Relaxed structures from a DFT study of F2 adsorbed on Ru(0001), with a quarter layer of O in hcp hollows (2×2)

They can include metastable forms and reference structures, such as a clean host or a free molecule. Learned potentials proposed many of the starting structures, and made any amorphous part.

A slab (F2O4Ru64), relaxed in r2SCAN+rVV10 with the first 32 atoms held:
70
Lattice="10.788 0 0 -5.394 9.3427 0 0 0 24" pbc="T T F"
Ru 0 1.557 5
Ru 2.697 1.557 5
Ru 5.394 1.557 5
Ru 8.091 1.557 5
Ru -1.349 3.893 5
Ru 1.349 3.893 5
Ru 4.045 3.893 5
Ru 6.743 3.893 5
Ru -2.697 6.229 5
Ru 0 6.229 5
Ru 2.697 6.229 5
Ru 5.394 6.229 5
Ru -4.045 8.564 5
Ru -1.349 8.564 5
Ru 1.349 8.564 5
Ru 4.045 8.564 5
Ru 1.349 0.779 7.126
Ru 4.045 0.779 7.126
Ru 6.743 0.779 7.126
Ru 9.44 0.779 7.126
Ru 0 3.114 7.126
Ru 2.697 3.114 7.126
Ru 5.394 3.114 7.126
Ru 8.091 3.114 7.126
Ru -1.349 5.45 7.126
Ru 1.349 5.45 7.126
Ru 4.045 5.45 7.126
Ru 6.743 5.45 7.126
Ru -2.697 7.786 7.126
Ru 0 7.786 7.126
Ru 2.697 7.786 7.126
Ru 5.394 7.786 7.126
Ru 0.006 1.554 9.243
Ru 5.398 1.551 9.242
Ru -2.691 6.229 9.21
Ru 2.7 6.226 9.237
Ru 2.702 1.527 9.27
Ru 8.097 1.544 9.257
Ru -1.33 3.9 9.268
Ru 1.325 3.909 9.27
Ru 4.072 3.905 9.272
Ru 6.727 3.904 9.267
Ru 0.004 6.199 9.274
Ru 5.399 6.199 9.273
Ru -4.016 8.573 9.271
Ru -1.375 8.578 9.269
Ru 1.366 8.568 9.258
Ru 4.028 8.574 9.255
Ru 6.807 0.725 11.34
Ru 9.38 0.729 11.341
Ru 2.696 3.112 11.271
Ru 8.09 3.127 11.293
Ru -0.021 7.778 11.268
Ru 5.412 7.779 11.267
Ru 2.696 7.853 11.341
Ru 1.438 0.727 11.36
Ru 3.962 0.731 11.358
Ru 0.014 3.212 11.352
Ru 5.379 3.212 11.352
Ru -1.257 5.412 11.353
Ru 1.268 5.404 11.356
Ru 4.132 5.4 11.357
Ru 6.658 5.417 11.352
Ru -2.697 7.875 11.358
O 0.029 1.572 12.464
O 5.374 1.572 12.465
O -2.691 6.221 12.479
O 2.702 6.196 12.479
F 2.706 9.318 13.002
F 8.081 3.099 13.208

A slab (F2O4Ru64), relaxed in r2SCAN+rVV10 with the first 32 atoms held:
70
Lattice="10.788 0 0 -5.394 9.3427 0 0 0 24" pbc="T T F"
Ru 0 1.557 5
Ru 2.697 1.557 5
Ru 5.394 1.557 5
Ru 8.091 1.557 5
Ru -1.349 3.893 5
Ru 1.349 3.893 5
Ru 4.045 3.893 5
Ru 6.743 3.893 5
Ru -2.697 6.229 5
Ru 0 6.229 5
Ru 2.697 6.229 5
Ru 5.394 6.229 5
Ru -4.045 8.564 5
Ru -1.349 8.564 5
Ru 1.349 8.564 5
Ru 4.045 8.564 5
Ru 1.349 0.779 7.126
Ru 4.045 0.779 7.126
Ru 6.743 0.779 7.126
Ru 9.44 0.779 7.126
Ru 0 3.114 7.126
Ru 2.697 3.114 7.126
Ru 5.394 3.114 7.126
Ru 8.091 3.114 7.126
Ru -1.349 5.45 7.126
Ru 1.349 5.45 7.126
Ru 4.045 5.45 7.126
Ru 6.743 5.45 7.126
Ru -2.697 7.786 7.126
Ru 0 7.786 7.126
Ru 2.697 7.786 7.126
Ru 5.394 7.786 7.126
Ru 0.005 1.559 9.222
Ru 5.403 1.552 9.214
Ru -2.688 6.227 9.215
Ru 2.694 6.225 9.216
Ru 2.703 1.54 9.267
Ru 8.085 1.533 9.276
Ru -1.325 3.904 9.258
Ru 1.334 3.894 9.275
Ru 4.066 3.899 9.271
Ru 6.719 3.899 9.277
Ru -0.001 6.207 9.277
Ru 5.396 6.206 9.273
Ru -4.019 8.572 9.271
Ru -1.37 8.579 9.267
Ru 1.377 8.576 9.274
Ru 4.024 8.572 9.268
Ru 1.441 0.708 11.346
Ru 3.979 0.724 11.35
Ru 9.36 0.715 11.346
Ru 2.696 3.114 11.3
Ru 8.107 3.121 11.287
Ru 1.28 5.428 11.339
Ru 6.652 5.414 11.348
Ru 0 7.79 11.273
Ru 5.391 7.787 11.273
Ru -2.7 7.887 11.35
Ru 6.824 0.73 11.359
Ru -0.016 3.206 11.378
Ru 5.406 3.206 11.355
Ru -1.268 5.42 11.369
Ru 4.136 5.412 11.355
Ru 2.695 7.877 11.36
O 0.026 1.509 12.444
O 5.397 1.558 12.476
O 2.708 6.226 12.477
O -2.724 6.26 12.465
F -1.61 3.692 12.993
F 2.681 3.111 13.22

A slab (F2O4Ru64), relaxed in r2SCAN+rVV10 with the first 32 atoms held:
70
Lattice="10.788 0 0 -5.394 9.3427 0 0 0 24" pbc="T T F"
Ru 0 1.557 5
Ru 2.697 1.557 5
Ru 5.394 1.557 5
Ru 8.091 1.557 5
Ru -1.349 3.893 5
Ru 1.349 3.893 5
Ru 4.045 3.893 5
Ru 6.743 3.893 5
Ru -2.697 6.229 5
Ru 0 6.229 5
Ru 2.697 6.229 5
Ru 5.394 6.229 5
Ru -4.045 8.564 5
Ru -1.349 8.564 5
Ru 1.349 8.564 5
Ru 4.045 8.564 5
Ru 1.349 0.779 7.126
Ru 4.045 0.779 7.126
Ru 6.743 0.779 7.126
Ru 9.44 0.779 7.126
Ru 0 3.114 7.126
Ru 2.697 3.114 7.126
Ru 5.394 3.114 7.126
Ru 8.091 3.114 7.126
Ru -1.349 5.45 7.126
Ru 1.349 5.45 7.126
Ru 4.045 5.45 7.126
Ru 6.743 5.45 7.126
Ru -2.697 7.786 7.126
Ru 0 7.786 7.126
Ru 2.697 7.786 7.126
Ru 5.394 7.786 7.126
Ru 0.005 1.552 9.242
Ru 5.399 1.554 9.242
Ru -2.694 6.225 9.237
Ru 2.703 6.229 9.21
Ru 2.702 1.544 9.257
Ru 8.096 1.527 9.27
Ru -1.321 3.905 9.272
Ru 1.332 3.904 9.267
Ru 4.064 3.9 9.268
Ru 6.718 3.909 9.271
Ru 0.005 6.2 9.273
Ru 5.398 6.2 9.274
Ru -4.027 8.568 9.259
Ru -1.366 8.574 9.256
Ru 1.377 8.573 9.271
Ru 4.019 8.578 9.269
Ru 1.413 0.725 11.34
Ru 3.987 0.729 11.34
Ru 2.696 3.127 11.294
Ru 8.09 3.112 11.271
Ru 0.018 7.779 11.267
Ru 5.373 7.778 11.268
Ru -2.698 7.854 11.342
Ru 6.832 0.727 11.359
Ru 9.356 0.732 11.358
Ru -0.016 3.213 11.353
Ru 5.409 3.212 11.353
Ru -1.262 5.401 11.357
Ru 1.264 5.417 11.352
Ru 4.137 5.412 11.353
Ru 6.663 5.405 11.356
Ru 2.697 7.875 11.358
O -0.02 1.572 12.465
O 5.423 1.572 12.464
O -2.692 6.197 12.479
O 2.703 6.222 12.479
F -2.688 9.318 13.002
F 2.688 3.105 13.208

A slab (F2O4Ru64), relaxed in r2SCAN+rVV10 with the first 32 atoms held:
70
Lattice="10.788 0 0 -5.394 9.3427 0 0 0 24" pbc="T T F"
Ru 0 1.557 5
Ru 2.697 1.557 5
Ru 5.394 1.557 5
Ru 8.091 1.557 5
Ru -1.349 3.893 5
Ru 1.349 3.893 5
Ru 4.045 3.893 5
Ru 6.743 3.893 5
Ru -2.697 6.229 5
Ru 0 6.229 5
Ru 2.697 6.229 5
Ru 5.394 6.229 5
Ru -4.045 8.564 5
Ru -1.349 8.564 5
Ru 1.349 8.564 5
Ru 4.045 8.564 5
Ru 1.349 0.779 7.126
Ru 4.045 0.779 7.126
Ru 6.743 0.779 7.126
Ru 9.44 0.779 7.126
Ru 0 3.114 7.126
Ru 2.697 3.114 7.126
Ru 5.394 3.114 7.126
Ru 8.091 3.114 7.126
Ru -1.349 5.45 7.126
Ru 1.349 5.45 7.126
Ru 4.045 5.45 7.126
Ru 6.743 5.45 7.126
Ru -2.697 7.786 7.126
Ru 0 7.786 7.126
Ru 2.697 7.786 7.126
Ru 5.394 7.786 7.126
Ru 0.007 1.556 9.242
Ru 5.398 1.556 9.237
Ru -2.692 6.226 9.241
Ru 2.7 6.224 9.211
Ru 2.703 1.54 9.259
Ru 8.094 1.528 9.272
Ru -1.319 3.904 9.27
Ru 1.324 3.909 9.268
Ru 4.073 3.904 9.273
Ru 6.717 3.906 9.271
Ru 0.007 6.199 9.27
Ru 5.397 6.21 9.268
Ru -4.031 8.567 9.256
Ru -1.365 8.575 9.255
Ru 1.377 8.575 9.273
Ru 4.027 8.573 9.267
Ru 3.987 0.747 11.341
Ru 1.427 0.75 11.34
Ru 2.693 3.137 11.268
Ru 8.092 3.117 11.271
Ru 0.015 7.775 11.267
Ru 5.383 7.782 11.293
Ru -2.684 7.863 11.34
Ru 6.828 0.73 11.357
Ru 9.347 0.744 11.353
Ru -0.001 3.212 11.358
Ru 5.394 3.207 11.357
Ru -1.259 5.399 11.359
Ru 1.271 5.406 11.358
Ru 4.125 5.391 11.353
Ru 6.665 5.389 11.352
Ru 2.684 7.876 11.352
O -0.023 1.569 12.465
O 5.424 1.571 12.48
O -2.695 6.197 12.464
O 2.706 6.228 12.479
F 2.721 0.004 13.001
F 5.404 7.808 13.208

A slab (F2O4Ru64), relaxed in r2SCAN+rVV10 with the first 32 atoms held:
70
Lattice="10.788 0 0 -5.394 9.3427 0 0 0 24" pbc="T T F"
Ru 0 1.557 5
Ru 2.697 1.557 5
Ru 5.394 1.557 5
Ru 8.091 1.557 5
Ru -1.349 3.893 5
Ru 1.349 3.893 5
Ru 4.045 3.893 5
Ru 6.743 3.893 5
Ru -2.697 6.229 5
Ru 0 6.229 5
Ru 2.697 6.229 5
Ru 5.394 6.229 5
Ru -4.045 8.564 5
Ru -1.349 8.564 5
Ru 1.349 8.564 5
Ru 4.045 8.564 5
Ru 1.349 0.779 7.126
Ru 4.045 0.779 7.126
Ru 6.743 0.779 7.126
Ru 9.44 0.779 7.126
Ru 0 3.114 7.126
Ru 2.697 3.114 7.126
Ru 5.394 3.114 7.126
Ru 8.091 3.114 7.126
Ru -1.349 5.45 7.126
Ru 1.349 5.45 7.126
Ru 4.045 5.45 7.126
Ru 6.743 5.45 7.126
Ru -2.697 7.786 7.126
Ru 0 7.786 7.126
Ru 2.697 7.786 7.126
Ru 5.394 7.786 7.126
Ru 0.003 1.552 9.21
Ru 5.4 1.554 9.242
Ru -2.692 6.228 9.237
Ru 2.704 6.228 9.242
Ru 2.701 1.538 9.269
Ru 8.098 1.528 9.271
Ru -1.32 3.903 9.274
Ru 1.331 3.902 9.267
Ru 4.06 3.895 9.257
Ru 6.725 3.903 9.255
Ru 0.003 6.2 9.271
Ru 5.399 6.211 9.258
Ru -4.018 8.575 9.274
Ru -1.374 8.577 9.27
Ru 1.378 8.575 9.27
Ru 4.021 8.581 9.269
Ru 2.686 3.11 11.294
Ru 8.106 3.103 11.267
Ru 5.408 3.191 11.34
Ru 4.125 5.421 11.34
Ru 6.685 5.418 11.34
Ru 0.001 7.788 11.272
Ru 5.39 7.807 11.268
Ru 1.427 0.72 11.353
Ru 3.969 0.718 11.352
Ru 6.832 0.728 11.359
Ru 9.362 0.735 11.359
Ru -0.012 3.204 11.352
Ru -1.262 5.4 11.357
Ru 1.256 5.415 11.352
Ru -2.697 7.878 11.356
Ru 2.696 7.882 11.358
O 5.396 1.525 12.464
O 0.01 1.556 12.481
O -2.667 6.241 12.48
O 2.674 6.24 12.464
F 5.413 4.673 13.001
F 2.708 3.132 13.209

A slab (F2O4Ru64), relaxed in rev-vdW-DF2 with the first 32 atoms held:
70
Lattice="10.8452 0 0 -5.4226 9.3922 0 0 0 24.1272" pbc="T T F"
Ru 0 1.565 5.027
Ru 2.711 1.565 5.027
Ru 5.423 1.565 5.027
Ru 8.134 1.565 5.027
Ru -1.356 3.914 5.027
Ru 1.356 3.914 5.027
Ru 4.066 3.914 5.027
Ru 6.779 3.914 5.027
Ru -2.711 6.262 5.027
Ru 0 6.262 5.027
Ru 2.711 6.262 5.027
Ru 5.423 6.262 5.027
Ru -4.066 8.609 5.027
Ru -1.356 8.609 5.027
Ru 1.356 8.609 5.027
Ru 4.066 8.609 5.027
Ru 1.356 0.783 7.164
Ru 4.066 0.783 7.164
Ru 6.779 0.783 7.164
Ru 9.49 0.783 7.164
Ru 0 3.131 7.164
Ru 2.711 3.131 7.164
Ru 5.423 3.131 7.164
Ru 8.134 3.131 7.164
Ru -1.356 5.479 7.164
Ru 1.356 5.479 7.164
Ru 4.066 5.479 7.164
Ru 6.779 5.479 7.164
Ru -2.711 7.827 7.164
Ru 0 7.827 7.164
Ru 2.711 7.827 7.164
Ru 5.423 7.827 7.164
Ru 0.005 1.56 9.267
Ru 2.714 1.551 9.32
Ru 5.428 1.56 9.266
Ru 8.137 1.551 9.319
Ru -1.342 3.921 9.323
Ru 1.343 3.921 9.321
Ru 4.081 3.921 9.323
Ru 6.766 3.922 9.321
Ru 0.002 6.24 9.324
Ru 5.425 6.239 9.324
Ru -2.707 6.263 9.259
Ru 2.716 6.263 9.259
Ru -4.044 8.618 9.322
Ru -1.377 8.621 9.319
Ru 1.379 8.618 9.322
Ru 4.046 8.621 9.319
Ru 0.001 7.829 11.338
Ru 5.423 7.829 11.338
Ru 1.435 0.719 11.413
Ru 3.995 0.724 11.411
Ru 6.858 0.719 11.413
Ru 9.417 0.724 11.41
Ru 2.711 3.129 11.371
Ru 8.134 3.129 11.371
Ru -0.001 3.225 11.407
Ru 5.422 3.225 11.407
Ru -1.265 5.444 11.412
Ru 4.158 5.444 11.412
Ru 1.273 5.451 11.409
Ru 6.695 5.451 11.41
Ru -2.712 7.912 11.415
Ru 2.71 7.912 11.415
O 0.005 1.566 12.52
O 5.428 1.566 12.52
O -2.705 6.256 12.538
O 2.717 6.256 12.539
F 2.708 3.118 13.3
F 8.131 3.119 13.299

A slab (F2O4Ru64), relaxed in vdW-DF2 with the first 32 atoms held:
70
Lattice="11.1785 0 0 -5.5893 9.6809 0 0 0 24.8688" pbc="T T F"
Ru 0 1.613 5.181
Ru 2.795 1.613 5.181
Ru 5.589 1.613 5.181
Ru 8.384 1.613 5.181
Ru -1.398 4.034 5.181
Ru 1.398 4.034 5.181
Ru 4.191 4.034 5.181
Ru 6.987 4.034 5.181
Ru -2.795 6.455 5.181
Ru 0 6.455 5.181
Ru 2.795 6.455 5.181
Ru 5.589 6.455 5.181
Ru -4.191 8.874 5.181
Ru -1.398 8.874 5.181
Ru 1.398 8.874 5.181
Ru 4.191 8.874 5.181
Ru 1.398 0.807 7.384
Ru 4.191 0.807 7.384
Ru 6.987 0.807 7.384
Ru 9.782 0.807 7.384
Ru 0 3.227 7.384
Ru 2.795 3.227 7.384
Ru 5.589 3.227 7.384
Ru 8.384 3.227 7.384
Ru -1.398 5.647 7.384
Ru 1.398 5.647 7.384
Ru 4.191 5.647 7.384
Ru 6.987 5.647 7.384
Ru -2.795 8.068 7.384
Ru 0 8.068 7.384
Ru 2.795 8.068 7.384
Ru 5.589 8.068 7.384
Ru 0.004 1.608 9.543
Ru 5.594 1.608 9.543
Ru -2.79 6.456 9.535
Ru 2.799 6.456 9.535
Ru 2.798 1.597 9.61
Ru 8.387 1.598 9.61
Ru -1.382 4.042 9.615
Ru 1.383 4.043 9.611
Ru 4.207 4.042 9.615
Ru 6.973 4.043 9.611
Ru 0.002 6.427 9.614
Ru 5.592 6.427 9.614
Ru -4.164 8.885 9.611
Ru -1.422 8.888 9.608
Ru 1.425 8.885 9.611
Ru 4.167 8.888 9.608
Ru 2.795 3.225 11.713
Ru 8.384 3.225 11.713
Ru 0.001 8.07 11.679
Ru 5.59 8.07 11.679
Ru 1.492 0.731 11.767
Ru 4.107 0.736 11.764
Ru 7.081 0.731 11.767
Ru 9.696 0.736 11.764
Ru 0 3.338 11.762
Ru 5.589 3.338 11.762
Ru -1.291 5.608 11.767
Ru 1.301 5.614 11.763
Ru 4.298 5.608 11.767
Ru 6.89 5.614 11.763
Ru -2.795 8.167 11.768
Ru 2.794 8.167 11.768
O 0.006 1.611 12.854
O 5.596 1.611 12.854
O -2.788 6.452 12.878
O 2.801 6.451 12.879
F 2.796 3.211 13.685
F 8.386 3.212 13.685

A slab (F2O4Ru64), relaxed in RPBE with the first 32 atoms held:
70
Lattice="10.939 0 0 -5.4695 9.4735 0 0 0 24.336" pbc="T T F"
Ru 0 1.579 5.07
Ru 2.735 1.579 5.07
Ru 5.47 1.579 5.07
Ru 8.204 1.579 5.07
Ru -1.368 3.947 5.07
Ru 1.368 3.947 5.07
Ru 4.102 3.947 5.07
Ru 6.837 3.947 5.07
Ru -2.735 6.316 5.07
Ru 0 6.316 5.07
Ru 2.735 6.316 5.07
Ru 5.469 6.316 5.07
Ru -4.102 8.684 5.07
Ru -1.368 8.684 5.07
Ru 1.368 8.684 5.07
Ru 4.102 8.684 5.07
Ru 1.368 0.79 7.226
Ru 4.102 0.79 7.226
Ru 6.837 0.79 7.226
Ru 9.572 0.79 7.226
Ru 0 3.158 7.226
Ru 2.735 3.158 7.226
Ru 5.469 3.158 7.226
Ru 8.204 3.158 7.226
Ru -1.368 5.526 7.226
Ru 1.368 5.526 7.226
Ru 4.102 5.526 7.226
Ru 6.837 5.526 7.226
Ru -2.735 7.895 7.226
Ru 0 7.895 7.226
Ru 2.735 7.895 7.226
Ru 5.47 7.895 7.226
Ru 0.005 1.574 9.342
Ru 5.474 1.574 9.342
Ru -2.73 6.317 9.334
Ru 2.739 6.317 9.334
Ru 2.738 1.565 9.405
Ru 8.207 1.565 9.404
Ru -1.353 3.954 9.409
Ru 1.356 3.955 9.407
Ru 4.116 3.954 9.409
Ru 6.825 3.955 9.407
Ru 0.002 6.292 9.406
Ru 5.472 6.292 9.406
Ru -4.077 8.693 9.403
Ru -1.39 8.696 9.401
Ru 1.393 8.693 9.403
Ru 4.079 8.696 9.4
Ru 0.001 7.897 11.429
Ru 5.47 7.897 11.429
Ru 1.448 0.723 11.509
Ru 4.028 0.728 11.506
Ru 6.918 0.723 11.509
Ru 9.497 0.728 11.506
Ru 2.735 3.156 11.474
Ru 8.204 3.156 11.473
Ru 0 3.253 11.506
Ru 5.469 3.254 11.506
Ru -1.275 5.493 11.509
Ru 1.283 5.499 11.507
Ru 4.194 5.493 11.509
Ru 6.752 5.499 11.507
Ru -2.736 7.983 11.509
Ru 2.734 7.983 11.509
O 0.005 1.573 12.622
O 5.474 1.573 12.622
O -2.729 6.318 12.644
O 2.74 6.318 12.644
F 2.733 3.147 13.422
F 8.203 3.147 13.422
